Relaxed crystal structures

Lu2MoO5 (P42/m), relaxed in r2SCAN:
{"group": "P4_2/m", "cell": {"a": 8.464, "c": 5.677}, "sites": [["Lu", "4j", 0.1043, 0.1669, 0], ["Lu", "4j", 0.318, 0.6054, 0], ["Mo", "4i", 0, 0.5, 0.2923], ["O", "2e", 0, 0, 0.25], ["O", "2f", 0.5, 0.5, 0.25], ["O", "8k", 0.8743, 0.3053, 0.2511], ["O", "4j", 0.1418, 0.4192, 0], ["O", "4j", 0.3971, 0.8433, 0]]}

Lu2MoO5 (C2/m), relaxed in r2SCAN:
{"group": "I2/m", "cell": {"a": 8.213, "b": 5.625, "c": 8.769, "beta": 94.16}, "sites": [["Lu", "4i", 0.9293, 0, 0.1761], ["Lu", "4i", 0.177, 0.5, 0.1231], ["Mo", "4h", 0, 0.2901, 0.5], ["O", "4g", 0, 0.2504, 0], ["O", "8j", 0.103, 0.249, 0.3046], ["O", "4i", 0.8467, 0, 0.422], ["O", "4i", 0.8245, 0.5, 0.4063]]}

Lu2MoO5 (C2/m), relaxed in r2SCAN:
{"group": "C2/m", "cell": {"a": 12.226, "b": 5.661, "c": 11.706, "beta": 92.38}, "sites": [["Lu", "2a", 0, 0, 0], ["Lu", "2d", 0, 0.5, 0.5], ["Lu", "4i", 0.1123, 0, 0.3119], ["Lu", "4i", 0.6697, 0, 0.1207], ["Lu", "4i", 0.7755, 0, 0.4174], ["Mo", "8j", 0.8904, 0.2917, 0.1992], ["O", "8j", 0.7419, 0.2487, 0.2535], ["O", "8j", 0.0414, 0.2437, 0.1425], ["O", "8j", 0.1384, 0.2481, 0.4572], ["O", "4i", 0.9304, 0, 0.3103], ["O", "4i", 0.942, 0.5, 0.3246], ["O", "4i", 0.8477, 0, 0.0889], ["O", "4i", 0.8459, 0.5, 0.067]]}

Lu2MoO5 (Pnma), relaxed in r2SCAN:
{"group": "Pnma", "cell": {"a": 10.026, "b": 3.602, "c": 11.485}, "sites": [["Lu", "4c", 0.1339, 0.25, 0.243], ["Lu", "4c", 0.1296, 0.25, 0.569], ["Mo", "4c", 0.1472, 0.25, 0.905], ["O", "4c", 0.5017, 0.25, 0.099], ["O", "4c", 0.222, 0.25, 0.0637], ["O", "4c", 0.2311, 0.25, 0.7438], ["O", "4c", 0.4885, 0.25, 0.6825], ["O", "4c", 0.2747, 0.25, 0.4044]]}

Lu2MoO5 (I4/m), relaxed in r2SCAN:
{"group": "I4/m", "cell": {"a": 8.458, "c": 5.642}, "sites": [["Lu", "8h", 0.3259, 0.1047, 0.5], ["Mo", "4e", 0, 0, 0.2104], ["O", "16i", 0.0988, 0.199, 0.2684], ["O", "4d", 0, 0.5, 0.25]]}

Lu2MoO5 (P2/m), relaxed in r2SCAN:
{"group": "P2/m", "cell": {"a": 8.272, "b": 5.734, "c": 8.511, "beta": 92.26}, "sites": [["Lu", "2m", 0.8957, 0, 0.1674], ["Lu", "2n", 0.1854, 0.5, 0.0828], ["Lu", "2n", 0.4237, 0.5, 0.6869], ["Lu", "2m", 0.6711, 0, 0.6263], ["Mo", "2k", 0, 0.2801, 0.5], ["Mo", "2j", 0.5, 0.1899, 0], ["O", "2i", 0, 0.2482, 0], ["O", "2l", 0.5, 0.2475, 0.5], ["O", "4o", 0.0902, 0.2361, 0.3065], ["O", "2m", 0.846, 0, 0.4286], ["O", "2n", 0.8309, 0.5, 0.4242], ["O", "4o", 0.6146, 0.2652, 0.8056], ["O", "4o", 0.2978, 0.2666, 0.8772]]}

Lu2MoO5 (C2/m), relaxed in r2SCAN:
{"group": "C2/m", "cell": {"a": 12.241, "b": 5.676, "c": 11.574, "beta": 92.6}, "sites": [["Lu", "4i", 0.2232, 0, 0.1034], ["Lu", "4i", 0.8773, 0, 0.2175], ["Lu", "4i", 0.1121, 0.5, 0.3046], ["Lu", "4i", 0.7777, 0.5, 0.3958], ["Mo", "4g", 0, 0.2813, 0], ["Mo", "4h", 0, 0.1968, 0.5], ["O", "8j", 0.1458, 0.2428, 0.952], ["O", "4i", 0.0373, 0, 0.1135], ["O", "4i", 0.0421, 0.5, 0.1259], ["O", "8j", 0.2398, 0.251, 0.2461], ["O", "8j", 0.1515, 0.2603, 0.4559], ["O", "8j", 0.9556, 0.2627, 0.3398]]}

Lu2MoO5 (C2/m), relaxed in r2SCAN:
{"group": "C2/m", "cell": {"a": 19.756, "b": 5.653, "c": 7.401, "beta": 100.61}, "sites": [["Lu", "2a", 0, 0, 0], ["Lu", "2c", 0, 0, 0.5], ["Lu", "4i", 0.103, 0.5, 0.301], ["Lu", "4i", 0.213, 0, 0.1269], ["Lu", "4i", 0.2188, 0, 0.5992], ["Mo", "8j", 0.1018, 0.292, 0.7987], ["O", "8j", -0.0032, 0.2436, 0.7493], ["O", "8j", 0.2008, 0.248, 0.8453], ["O", "8j", 0.1915, 0.2484, 0.3507], ["O", "4i", 0.1056, 0, 0.9863], ["O", "4i", 0.106, 0, 0.6161], ["O", "4i", 0.0994, 0.5, 0.0116], ["O", "4i", 0.0966, 0.5, 0.5839]]}

Lu2MoO5 (C2/m), relaxed in r2SCAN:
{"group": "C2/m", "cell": {"a": 11.553, "b": 5.635, "c": 12.479, "beta": 93.03}, "sites": [["Lu", "2a", 0, 0, 0], ["Lu", "2d", 0, 0.5, 0.5], ["Lu", "4i", 0.904, 0, 0.3307], ["Lu", "4i", 0.2997, 0, 0.0732], ["Lu", "4i", 0.2042, 0, 0.4253], ["Mo", "8j", 0.1033, 0.2914, 0.2062], ["O", "8j", 0.0585, 0.2543, 0.3506], ["O", "8j", 0.1453, 0.2443, 0.0461], ["O", "8j", 0.8508, 0.2502, 0.446], ["O", "4i", 0.9868, 0, 0.1717], ["O", "4i", 0.2185, 0, 0.2355], ["O", "4i", 0.9691, 0.5, 0.1606], ["O", "4i", 0.2398, 0.5, 0.2365]]}

Lu2MoO5 (P-1), relaxed in r2SCAN:
{"group": "P-1", "cell": {"a": 5.643, "b": 8.436, "c": 13.33, "alpha": 80.93, "beta": 87, "gamma": 71.76}, "sites": [["Lu", "2i", 0.009, 0.4141, 0.2172], ["Lu", "2i", 0.0905, 0.3394, 0.6013], ["Lu", "2i", 0.1839, 0.1255, 0.0106], ["Lu", "2i", 0.3373, 0.8866, 0.8157], ["Lu", "2i", 0.345, 0.7744, 0.2016], ["Lu", "2i", 0.4819, 0.5769, 0.6148], ["Mo", "2i", 0.0925, 0.9592, 0.5881], ["Mo", "2i", 0.2828, 0.5003, 1.0003], ["Mo", "2i", 0.3489, 0.0385, 0.4057], ["O", "2i", 0.0073, 0.9518, 0.109], ["O", "2i", 0.0565, 0.4004, 0.9256], ["O", "2i", 0.0638, 0.1792, 0.4853], ["O", "2i", 0.1607, 0.7001, 0.9025], ["O", "2i", 0.1879, 0.7644, 0.6991], ["O", "2i", 0.1921, 0.5706, 0.2878], ["O", "2i", 0.1925, 0.9064, 0.334], ["O", "2i", 0.2469, 0.5087, 0.5028], ["O", "2i", 0.3081, 0.0681, 0.664], ["O", "2i", 0.3148, 0.4061, 0.713], ["O", "2i", 0.3236, 0.2178, 0.2988], ["O", "2i", 0.3293, 0.3005, 0.0982], ["O", "2i", 0.4378, 0.6106, 0.0855], ["O", "2i", 0.4401, 0.8377, 0.5237], ["O", "2i", 0.4902, 0.0472, 0.8938]]}
